Relaxed structures from a DFT study of SiPh(OMe)3 adsorbed on 4H-SiC(0001), with one OH on each top Si atom

They can include metastable forms and reference structures, such as a clean host or a free molecule. Learned potentials proposed many of the starting structures, and made any amorphous part.

A slab (C97H58O25Si89), relaxed in r2SCAN+rVV10 with the first 66 atoms held:
269
Lattice="14.0911 0 0 -4.026 12.7843 0 0 0 35" pbc="T T F"
H 0 0 5
H 3.02 0.581 5
H 6.039 1.162 5
H 9.059 1.743 5
H 12.078 2.324 5
H 1.007 2.905 5
H 4.026 3.486 5
H 7.046 4.067 5
H 10.065 4.649 5
H -1.006 5.23 5
H 2.013 5.811 5
H 5.033 6.392 5
H 8.052 6.973 5
H 11.072 7.554 5
H 0 8.135 5
H 3.02 8.716 5
H 6.039 9.297 5
H 9.059 9.879 5
H -2.013 10.46 5
H 1.007 11.041 5
H 4.026 11.622 5
H 7.046 12.203 5
C 0 0 6.098
C 3.019 0.581 6.098
C 6.039 1.162 6.098
C 9.059 1.743 6.098
C 12.078 2.324 6.098
C 1.006 2.906 6.098
C 4.026 3.487 6.098
C 7.045 4.068 6.098
C 10.065 4.649 6.098
C -1.006 5.23 6.098
C 2.013 5.811 6.098
C 5.032 6.392 6.098
C 8.052 6.973 6.098
C 11.072 7.554 6.098
C 0 8.136 6.098
C 3.019 8.717 6.098
C 6.039 9.298 6.098
C 9.059 9.879 6.098
C -2.013 10.46 6.098
C 1.006 11.041 6.098
C 4.026 11.622 6.098
C 7.045 12.203 6.098
Si 9.394 0 6.729
Si 12.414 0.581 6.729
Si 1.342 1.162 6.729
Si 4.362 1.743 6.729
Si 7.381 2.324 6.729
Si 10.4 2.906 6.729
Si -0.671 3.487 6.729
Si 2.349 4.068 6.729
Si 5.368 4.649 6.729
Si 8.387 5.23 6.729
Si 11.407 5.811 6.729
Si 0.336 6.392 6.729
Si 3.355 6.973 6.729
Si 6.375 7.554 6.729
Si 9.394 8.136 6.729
Si -1.677 8.717 6.729
Si 1.342 9.298 6.729
Si 4.362 9.879 6.729
Si 7.381 10.46 6.729
Si 10.4 11.041 6.729
Si -0.671 11.622 6.729
Si 2.349 12.203 6.729
C 9.396 -0.001 8.617
C 12.413 0.582 8.617
C 1.342 1.161 8.618
C 4.361 1.744 8.617
C 7.382 2.323 8.617
C 10.4 2.907 8.617
C -0.671 3.486 8.617
C 2.348 4.068 8.617
C 5.369 4.647 8.616
C 8.387 5.231 8.616
C 11.407 5.811 8.618
C 0.335 6.393 8.617
C 3.356 6.972 8.616
C 6.374 7.555 8.616
C 9.395 8.136 8.618
C -1.678 8.717 8.617
C 1.342 9.297 8.616
C 4.361 9.88 8.616
C 7.382 10.46 8.617
C 10.4 11.042 8.617
C -0.671 11.621 8.617
C 2.348 12.204 8.616
Si 14.089 0 9.248
Si 3.02 0.58 9.245
Si 6.038 1.163 9.245
Si 9.059 1.742 9.246
Si 12.077 2.325 9.246
Si 1.007 2.904 9.245
Si 4.025 3.487 9.245
Si 7.046 4.066 9.245
Si 10.064 4.65 9.245
Si -1.006 5.229 9.246
Si 2.012 5.812 9.245
Si 5.033 6.39 9.243
Si 8.051 6.974 9.245
Si 11.072 7.555 9.247
Si -0.002 8.136 9.245
Si 3.02 8.715 9.243
Si 6.038 9.299 9.244
Si 9.06 9.879 9.248
Si -2.015 10.46 9.247
Si 1.007 11.04 9.244
Si 4.025 11.623 9.245
Si 7.047 12.202 9.247
C 14.088 0.002 11.132
C 3.023 0.578 11.128
C 6.038 1.165 11.129
C 9.062 1.74 11.13
C 12.075 2.327 11.129
C 1.01 2.902 11.129
C 4.024 3.489 11.128
C 7.049 4.064 11.128
C 10.062 4.652 11.128
C -1.004 5.227 11.129
C 2.011 5.814 11.128
C 5.035 6.387 11.125
C 8.05 6.975 11.127
C 11.074 7.553 11.132
C -0.003 8.137 11.127
C 3.022 8.713 11.125
C 6.037 9.3 11.125
C 9.062 9.878 11.133
C -2.016 10.461 11.13
C 1.01 11.038 11.126
C 4.024 11.625 11.128
C 7.05 12.2 11.131
Si 7.714 0.584 11.765
Si 10.74 1.156 11.766
Si -0.339 1.747 11.764
Si 2.688 2.319 11.762
Si 5.7 2.909 11.763
Si 8.727 3.482 11.763
Si 11.738 4.072 11.763
Si 0.675 4.644 11.763
Si 3.687 5.233 11.762
Si 6.714 5.806 11.762
Si 9.725 6.397 11.764
Si -1.339 6.969 11.765
Si 1.674 7.558 11.762
Si 4.7 8.129 11.757
Si 7.713 8.72 11.762
Si 10.737 9.294 11.772
Si -0.338 9.882 11.761
Si 2.689 10.454 11.761
Si 5.701 11.044 11.763
Si 8.726 11.618 11.775
Si -2.351 12.207 11.763
Si 0.675 12.779 11.762
C 4.7 8.117 13.643
C 7.704 8.723 13.647
C -0.347 9.885 13.648
C 5.691 11.047 13.65
C 7.704 0.587 13.659
C 10.741 1.148 13.657
C -0.35 1.753 13.655
C 2.69 2.308 13.655
C 5.689 2.912 13.655
C 8.728 3.472 13.654
C 11.727 4.077 13.655
C 0.677 4.633 13.656
C 3.676 5.237 13.654
C 6.715 5.795 13.653
C 9.714 6.4 13.656
C -1.337 6.958 13.659
C 1.663 7.562 13.654
C 10.738 9.285 13.67
C 2.691 10.442 13.652
C 8.727 11.61 13.675
C -2.36 12.21 13.651
C 0.678 12.767 13.654
Si 6.018 9.3 14.249
Si 14.076 0.007 14.269
Si 3.024 0.557 14.262
Si 6.019 1.166 14.264
Si 9.061 1.724 14.266
Si 12.056 2.331 14.258
Si 1.01 2.884 14.262
Si 4.005 3.492 14.262
Si 7.047 4.047 14.263
Si 10.042 4.656 14.263
Si -1.004 5.208 14.263
Si 1.992 5.818 14.262
Si 5.034 6.372 14.259
Si 8.028 6.981 14.263
Si 11.071 7.534 14.271
Si -0.02 8.142 14.262
Si 3.025 8.693 14.262
Si 9.053 9.859 14.284
Si -2.029 10.466 14.264
Si 1.011 11.016 14.259
Si 4.008 11.622 14.263
Si 7.041 12.184 14.282
O 14.002 0.027 15.916
O 3.011 0.443 15.915
O 5.885 1.162 15.914
O 9.03 1.623 15.917
O 11.928 2.331 15.909
O 0.992 2.764 15.916
O 3.877 3.49 15.913
O 7.021 3.925 15.913
O 9.92 4.652 15.915
O -1.026 5.076 15.914
O 1.868 5.816 15.913
O 5 6.25 15.91
O 7.904 6.973 15.912
O 11.042 7.395 15.918
O -0.139 8.14 15.913
O 3.004 8.571 15.912
O 5.863 9.25 15.886
O 8.926 9.699 15.916
O -2.103 10.467 15.909
O 0.993 10.898 15.912
O 3.863 11.601 15.912
O 6.907 12.055 15.913
H 3.868 0.684 16.303
H 0.27 0.855 16.276
H 9.871 1.894 16.317
H 6.258 1.96 16.319
H 1.846 3.006 16.31
H 12.288 3.143 16.302
H 7.869 4.17 16.316
H 4.242 4.295 16.313
H -0.178 5.324 16.317
H 10.269 5.468 16.31
H 2.224 6.629 16.307
H 5.821 6.562 16.324
H -2.22 7.678 16.333
H 8.217 7.804 16.307
H 3.858 8.808 16.312
H 0.212 8.954 16.308
H 1.849 11.137 16.302
H -1.724 11.275 16.288
H 4.31 12.351 16.334
H 6.268 9.992 16.362
H 9.565 10.11 16.521
H 7.541 12.479 16.516
H -2.806 12.12 18.068
H 13.371 1.556 18.261
O 8.015 12.754 18.416
O 9.831 10.696 18.478
H 11.69 1.975 18.628
H -2.223 10.52 18.575
C -2.983 11.281 18.745
C 12.487 1.261 18.832
H 6.639 6.723 18.792
H 4.272 7.45 18.812
C 6.395 7.779 18.831
C 5.066 8.187 18.844
H 8.448 8.398 18.831
C 7.413 8.724 18.853
C 4.757 9.543 18.876
H 3.722 9.865 18.866
C 7.122 10.095 18.892
C 5.776 10.487 18.903
H 5.527 11.543 18.921
Si 8.461 11.344 19.107
H -2.922 11.633 19.779
H 12.717 1.266 19.898
O 8.721 11.711 20.682
H 9.902 10.12 21.338
C 9.027 10.707 21.639
H 8.181 10.027 21.774
H 9.242 11.197 22.588

A slab (C97H58O25Si89), relaxed in r2SCAN+rVV10 with the first 66 atoms held:
269
Lattice="14.0911 0 0 -4.026 12.7843 0 0 0 35" pbc="T T F"
H 0 0 5
H 3.02 0.581 5
H 6.039 1.162 5
H 9.059 1.743 5
H 12.078 2.324 5
H 1.007 2.905 5
H 4.026 3.486 5
H 7.046 4.067 5
H 10.065 4.649 5
H -1.006 5.23 5
H 2.013 5.811 5
H 5.033 6.392 5
H 8.052 6.973 5
H 11.072 7.554 5
H 0 8.135 5
H 3.02 8.716 5
H 6.039 9.297 5
H 9.059 9.879 5
H -2.013 10.46 5
H 1.007 11.041 5
H 4.026 11.622 5
H 7.046 12.203 5
C 0 0 6.098
C 3.019 0.581 6.098
C 6.039 1.162 6.098
C 9.059 1.743 6.098
C 12.078 2.324 6.098
C 1.006 2.906 6.098
C 4.026 3.487 6.098
C 7.045 4.068 6.098
C 10.065 4.649 6.098
C -1.006 5.23 6.098
C 2.013 5.811 6.098
C 5.032 6.392 6.098
C 8.052 6.973 6.098
C 11.072 7.554 6.098
C 0 8.136 6.098
C 3.019 8.717 6.098
C 6.039 9.298 6.098
C 9.059 9.879 6.098
C -2.013 10.46 6.098
C 1.006 11.041 6.098
C 4.026 11.622 6.098
C 7.045 12.203 6.098
Si 9.394 0 6.729
Si 12.414 0.581 6.729
Si 1.342 1.162 6.729
Si 4.362 1.743 6.729
Si 7.381 2.324 6.729
Si 10.4 2.906 6.729
Si -0.671 3.487 6.729
Si 2.349 4.068 6.729
Si 5.368 4.649 6.729
Si 8.387 5.23 6.729
Si 11.407 5.811 6.729
Si 0.336 6.392 6.729
Si 3.355 6.973 6.729
Si 6.375 7.554 6.729
Si 9.394 8.136 6.729
Si -1.677 8.717 6.729
Si 1.342 9.298 6.729
Si 4.362 9.879 6.729
Si 7.381 10.46 6.729
Si 10.4 11.041 6.729
Si -0.671 11.622 6.729
Si 2.349 12.203 6.729
C 9.395 -0.001 8.617
C 12.413 0.582 8.617
C 1.343 1.161 8.616
C 4.362 1.743 8.616
C 7.382 2.324 8.617
C 10.4 2.907 8.617
C -0.67 3.486 8.616
C 2.348 4.068 8.616
C 5.369 4.648 8.616
C 8.387 5.231 8.617
C 11.408 5.81 8.617
C 0.335 6.393 8.616
C 3.356 6.972 8.616
C 6.375 7.555 8.617
C 9.395 8.135 8.617
C -1.678 8.717 8.617
C 1.342 9.297 8.616
C 4.362 9.88 8.617
C 7.382 10.459 8.617
C 10.4 11.041 8.617
C -0.67 11.621 8.617
C 2.349 12.203 8.617
Si -0.001 0.001 9.244
Si 3.021 0.579 9.244
Si 6.039 1.163 9.245
Si 9.059 1.742 9.245
Si 12.077 2.325 9.244
Si 1.008 2.904 9.244
Si 4.026 3.487 9.243
Si 7.047 4.066 9.245
Si 10.064 4.65 9.246
Si -1.006 5.229 9.244
Si 2.012 5.812 9.243
Si 5.034 6.391 9.244
Si 8.051 6.975 9.246
Si 11.072 7.553 9.245
Si -0.001 8.136 9.244
Si 3.02 8.715 9.244
Si 6.039 9.299 9.246
Si 9.059 9.877 9.246
Si -2.014 10.461 9.245
Si 1.008 11.039 9.245
Si 4.026 11.622 9.247
Si 7.046 12.202 9.246
C -0.001 0.003 11.126
C 3.024 0.577 11.128
C 6.038 1.164 11.128
C 9.062 1.74 11.128
C 12.076 2.327 11.127
C 1.01 2.901 11.127
C 4.025 3.488 11.125
C 7.05 4.064 11.128
C 10.063 4.652 11.129
C -1.003 5.226 11.127
C 2.01 5.814 11.125
C 5.036 6.388 11.125
C 8.051 6.976 11.13
C 11.075 7.55 11.128
C -0.002 8.138 11.127
C 3.022 8.713 11.125
C 6.039 9.3 11.13
C 9.061 9.874 11.13
C -2.015 10.462 11.127
C 1.011 11.037 11.128
C 4.026 11.624 11.131
C 7.048 12.199 11.129
Si 7.714 0.584 11.764
Si 10.74 1.157 11.762
Si -0.339 1.747 11.762
Si 2.689 2.319 11.761
Si 5.701 2.909 11.762
Si 8.727 3.481 11.765
Si 11.739 4.072 11.762
Si 0.676 4.643 11.761
Si 3.687 5.232 11.757
Si 6.715 5.806 11.763
Si 9.725 6.396 11.766
Si -1.337 6.968 11.761
Si 1.674 7.558 11.761
Si 4.7 8.13 11.758
Si 7.713 8.719 11.77
Si 10.741 9.292 11.763
Si -0.338 9.882 11.762
Si 2.689 10.454 11.764
Si 5.702 11.043 11.77
Si 8.727 11.618 11.761
Si -2.352 12.207 11.761
Si 0.676 12.778 11.763
C 3.675 5.235 13.643
C 4.702 8.119 13.642
C 8.731 11.609 13.648
C 7.704 0.587 13.656
C 10.743 1.148 13.65
C -0.348 1.751 13.654
C 2.692 2.307 13.653
C 5.69 2.913 13.653
C 8.73 3.471 13.658
C 11.73 4.075 13.654
C 0.678 4.632 13.652
C 6.718 5.797 13.653
C 9.716 6.4 13.659
C -1.334 6.956 13.652
C 1.663 7.56 13.652
C 7.705 8.723 13.666
C 10.745 9.281 13.654
C -0.348 9.885 13.655
C 2.692 10.442 13.656
C 5.693 11.046 13.666
C -2.361 12.21 13.653
C 0.679 12.767 13.655
Si 5.034 6.37 14.249
Si 14.072 0.005 14.26
Si 3.025 0.558 14.261
Si 6.02 1.168 14.262
Si 9.064 1.72 14.263
Si 12.057 2.329 14.261
Si 1.012 2.883 14.26
Si 4.006 3.494 14.261
Si 7.047 4.047 14.263
Si 10.046 4.654 14.265
Si -1.001 5.207 14.26
Si 1.995 5.814 14.258
Si 8.033 6.978 14.282
Si 11.077 7.532 14.26
Si -0.019 8.139 14.26
Si 3.026 8.69 14.261
Si 6.017 9.295 14.274
Si 9.063 9.862 14.259
Si -2.032 10.465 14.262
Si 1.013 11.016 14.262
Si 4.008 11.625 14.268
Si 7.054 12.184 14.268
O 3.004 0.435 15.912
O 5.894 1.168 15.913
O 9.046 1.591 15.914
O 11.938 2.327 15.912
O 0.993 2.763 15.911
O 3.882 3.491 15.912
O 7.015 3.911 15.912
O 9.934 4.641 15.916
O -1.021 5.09 15.911
O 1.869 5.798 15.909
O 4.961 6.227 15.887
O 7.897 6.896 15.92
O 11.073 7.408 15.913
O -0.149 8.133 15.912
O 3.009 8.566 15.911
O 5.838 9.191 15.903
O 9.049 9.776 15.903
O -2.152 10.466 15.914
O 0.991 10.893 15.913
O 3.873 11.627 15.918
O 7.044 12.102 15.912
O 9.933 12.782 15.911
H 3.856 0.672 16.311
H 0.216 0.81 16.312
H 9.901 1.823 16.31
H 6.252 1.981 16.306
H 1.847 3.002 16.305
H 12.286 3.141 16.31
H 7.841 4.209 16.324
H 4.232 4.306 16.312
H -0.165 5.321 16.307
H 10.296 5.447 16.319
H 2.292 6.569 16.322
H -2.147 7.615 16.29
H 3.886 8.739 16.294
H 0.21 8.94 16.313
H 9.891 10.053 16.295
H 1.846 11.126 16.31
H -1.794 11.278 16.308
H 7.914 12.271 16.305
H 4.244 12.433 16.312
H 5.756 6.513 16.362
H 8.3 7.584 16.474
H 6.303 9.795 16.511
H 10.44 8.599 18.047
O 6.653 10.146 18.344
H 6.159 12.126 18.35
O 8.483 8.234 18.516
H 9.548 10.031 18.611
H 4.79 11.024 18.575
H 5.707 3.986 18.776
H 3.28 4.476 18.816
C 5.361 5.011 18.836
H 7.344 5.831 18.844
C 9.694 8.956 18.755
C 5.836 11.206 18.837
C 3.999 5.286 18.855
C 6.282 6.053 18.874
C 3.558 6.605 18.903
H 2.496 6.823 18.904
C 5.858 7.387 18.931
C 4.48 7.642 18.943
H 4.119 8.666 18.978
Si 7.067 8.774 19.123
H 10.044 8.78 19.775
H 5.937 11.302 19.919
O 7.213 9.215 20.692
H 8.355 7.706 21.566
C 7.429 8.267 21.728
H 6.599 7.558 21.79
H 7.507 8.808 22.67

A slab (C97H58O25Si89), relaxed in r2SCAN+rVV10 with the first 66 atoms held:
269
Lattice="14.0911 0 0 -4.026 12.7843 0 0 0 35" pbc="T T F"
H 0 0 5
H 3.02 0.581 5
H 6.039 1.162 5
H 9.059 1.743 5
H 12.078 2.324 5
H 1.007 2.905 5
H 4.026 3.486 5
H 7.046 4.067 5
H 10.065 4.649 5
H -1.006 5.23 5
H 2.013 5.811 5
H 5.033 6.392 5
H 8.052 6.973 5
H 11.072 7.554 5
H 0 8.135 5
H 3.02 8.716 5
H 6.039 9.297 5
H 9.059 9.879 5
H -2.013 10.46 5
H 1.007 11.041 5
H 4.026 11.622 5
H 7.046 12.203 5
C 0 0 6.098
C 3.019 0.581 6.098
C 6.039 1.162 6.098
C 9.059 1.743 6.098
C 12.078 2.324 6.098
C 1.006 2.906 6.098
C 4.026 3.487 6.098
C 7.045 4.068 6.098
C 10.065 4.649 6.098
C -1.006 5.23 6.098
C 2.013 5.811 6.098
C 5.032 6.392 6.098
C 8.052 6.973 6.098
C 11.072 7.554 6.098
C 0 8.136 6.098
C 3.019 8.717 6.098
C 6.039 9.298 6.098
C 9.059 9.879 6.098
C -2.013 10.46 6.098
C 1.006 11.041 6.098
C 4.026 11.622 6.098
C 7.045 12.203 6.098
Si 9.394 0 6.729
Si 12.414 0.581 6.729
Si 1.342 1.162 6.729
Si 4.362 1.743 6.729
Si 7.381 2.324 6.729
Si 10.4 2.906 6.729
Si -0.671 3.487 6.729
Si 2.349 4.068 6.729
Si 5.368 4.649 6.729
Si 8.387 5.23 6.729
Si 11.407 5.811 6.729
Si 0.336 6.392 6.729
Si 3.355 6.973 6.729
Si 6.375 7.554 6.729
Si 9.394 8.136 6.729
Si -1.677 8.717 6.729
Si 1.342 9.298 6.729
Si 4.362 9.879 6.729
Si 7.381 10.46 6.729
Si 10.4 11.041 6.729
Si -0.671 11.622 6.729
Si 2.349 12.203 6.729
C 9.395 -0.001 8.617
C 12.413 0.582 8.617
C 1.343 1.162 8.618
C 4.361 1.744 8.617
C 7.382 2.323 8.616
C 10.4 2.906 8.617
C -0.67 3.486 8.617
C 2.348 4.068 8.617
C 5.368 4.648 8.617
C 8.387 5.231 8.616
C 11.408 5.81 8.617
C 0.335 6.393 8.617
C 3.356 6.972 8.617
C 6.374 7.555 8.617
C 9.395 8.135 8.617
C -1.678 8.718 8.617
C 1.343 9.297 8.617
C 4.361 9.88 8.617
C 7.382 10.459 8.616
C 10.4 11.042 8.617
C -0.67 11.622 8.618
C 2.348 12.204 8.617
Si -0.001 0.001 9.246
Si 3.02 0.581 9.248
Si 6.038 1.162 9.245
Si 9.059 1.742 9.245
Si 12.078 2.325 9.245
Si 1.008 2.905 9.248
Si 4.024 3.487 9.247
Si 7.046 4.066 9.244
Si 10.064 4.65 9.245
Si -1.005 5.229 9.246
Si 2.011 5.811 9.246
Si 5.033 6.391 9.245
Si 8.051 6.974 9.245
Si 11.073 7.553 9.245
Si -0.001 8.137 9.245
Si 3.02 8.715 9.245
Si 6.038 9.299 9.245
Si 9.06 9.878 9.245
Si -2.014 10.461 9.246
Si 1.007 11.04 9.246
Si 4.025 11.623 9.245
Si 7.047 12.202 9.245
C -0.001 0.003 11.129
C 3.023 0.579 11.133
C 6.037 1.164 11.128
C 9.062 1.739 11.128
C 12.077 2.326 11.127
C 1.01 2.903 11.132
C 4.023 3.488 11.13
C 7.05 4.064 11.127
C 10.063 4.652 11.127
C -1.003 5.227 11.129
C 2.01 5.812 11.129
C 5.037 6.389 11.127
C 8.05 6.976 11.128
C 11.075 7.551 11.128
C -0.003 8.139 11.128
C 3.023 8.713 11.127
C 6.038 9.301 11.127
C 9.062 9.875 11.128
C -2.014 10.463 11.13
C 1.01 11.038 11.13
C 4.024 11.625 11.128
C 7.049 12.199 11.128
Si 7.713 0.585 11.763
Si 10.741 1.156 11.761
Si -0.338 1.747 11.766
Si 2.687 2.321 11.773
Si 5.701 2.909 11.761
Si 8.728 3.481 11.762
Si 11.739 4.071 11.761
Si 0.675 4.643 11.769
Si 3.687 5.234 11.763
Si 6.715 5.805 11.762
Si 9.726 6.396 11.763
Si -1.338 6.968 11.764
Si 1.673 7.557 11.761
Si 4.702 8.131 11.761
Si 7.713 8.72 11.763
Si 10.741 9.293 11.763
Si -0.338 9.883 11.766
Si 2.688 10.455 11.763
Si 5.7 11.045 11.763
Si 8.728 11.617 11.763
Si -2.352 12.208 11.766
Si 0.675 12.779 11.766
C 5.693 2.912 13.648
C 11.729 4.075 13.649
C 1.663 7.561 13.649
C 7.702 0.588 13.656
C 10.742 1.144 13.652
C -0.348 1.751 13.656
C 2.688 2.312 13.67
C 8.731 3.47 13.654
C 0.676 4.635 13.664
C 3.678 5.239 13.651
C 6.718 5.795 13.654
C 9.716 6.4 13.655
C -1.336 6.959 13.655
C 4.706 8.121 13.652
C 7.703 8.724 13.654
C 10.743 9.283 13.655
C -0.349 9.886 13.661
C 2.692 10.444 13.654
C 5.69 11.049 13.656
C 8.73 11.606 13.655
C -2.363 12.211 13.659
C 0.677 12.768 13.658
Si 14.07 0.008 14.264
Si 3.023 0.56 14.27
Si 6.018 1.17 14.263
Si 9.063 1.72 14.261
Si 12.056 2.33 14.258
Si 1.006 2.889 14.286
Si 4.013 3.496 14.267
Si 7.05 4.044 14.262
Si 10.046 4.654 14.261
Si -1.006 5.21 14.268
Si 1.994 5.818 14.265
Si 5.037 6.371 14.258
Si 8.031 6.979 14.263
Si 11.075 7.534 14.264
Si -0.019 8.138 14.264
Si 3.023 8.691 14.256
Si 6.019 9.303 14.265
Si 9.063 9.857 14.263
Si -2.033 10.466 14.266
Si 1.012 11.018 14.269
Si 4.005 11.627 14.263
Si 7.05 12.181 14.262
O 13.943 0.011 15.915
O 3.005 0.423 15.919
O 5.897 1.172 15.915
O 9.043 1.597 15.912
O 11.914 2.331 15.908
O 0.897 2.751 15.923
O 3.946 3.494 15.909
O 7.036 3.924 15.913
O 9.915 4.654 15.912
O -1.116 5.079 15.905
O 1.884 5.795 15.909
O 5.014 6.258 15.908
O 7.908 6.979 15.914
O 11.044 7.422 15.915
O -0.15 8.108 15.913
O 2.965 8.555 15.897
O 5.904 9.302 15.915
O 9.038 9.737 15.914
O -2.164 10.458 15.916
O 0.999 10.897 15.919
O 3.881 11.624 15.916
O 7.028 12.061 15.913
H 3.852 0.681 16.317
H 0.189 0.836 16.302
H 9.898 1.83 16.308
H 6.232 1.995 16.305
H 12.263 3.153 16.291
H 7.893 4.153 16.306
H 4.197 4.342 16.305
H 10.275 5.465 16.305
H 5.859 6.509 16.311
H 2.25 6.583 16.341
H -2.2 7.667 16.32
H 8.268 7.789 16.309
H 0.287 8.858 16.346
H 9.891 9.97 16.315
H 6.259 10.114 16.309
H 1.858 11.124 16.31
H -1.797 11.26 16.32
H 7.881 12.296 16.312
H 4.23 12.439 16.311
H 3.783 8.786 16.361
H 1.544 3.203 16.497
H -0.38 5.389 16.457
H 2.496 1.686 18.332
H -0.736 3.185 18.251
O 2.19 3.713 18.256
H 12.117 4.46 18.336
H 3.961 2.676 18.435
O -0.052 5.133 18.541
C 2.922 2.596 18.759
C -1.03 4.112 18.754
H 4.305 5.721 18.822
H 5.452 7.899 18.821
C 2.32 6.557 18.937
C 3.717 6.632 18.881
C 4.37 7.859 18.883
C 3.633 9.037 18.949
H 4.141 9.995 18.941
H 0.51 7.721 19.014
C 1.595 7.756 18.989
C 2.244 8.983 18.997
H 1.667 9.901 19.03
Si 1.477 4.918 19.085
H 2.869 2.552 19.847
H -1.157 3.911 19.821
O 1.465 4.406 20.641
H -0.012 5.572 21.54
C 1.017 5.235 21.704
H 1.659 6.114 21.813
H 1.053 4.653 22.624
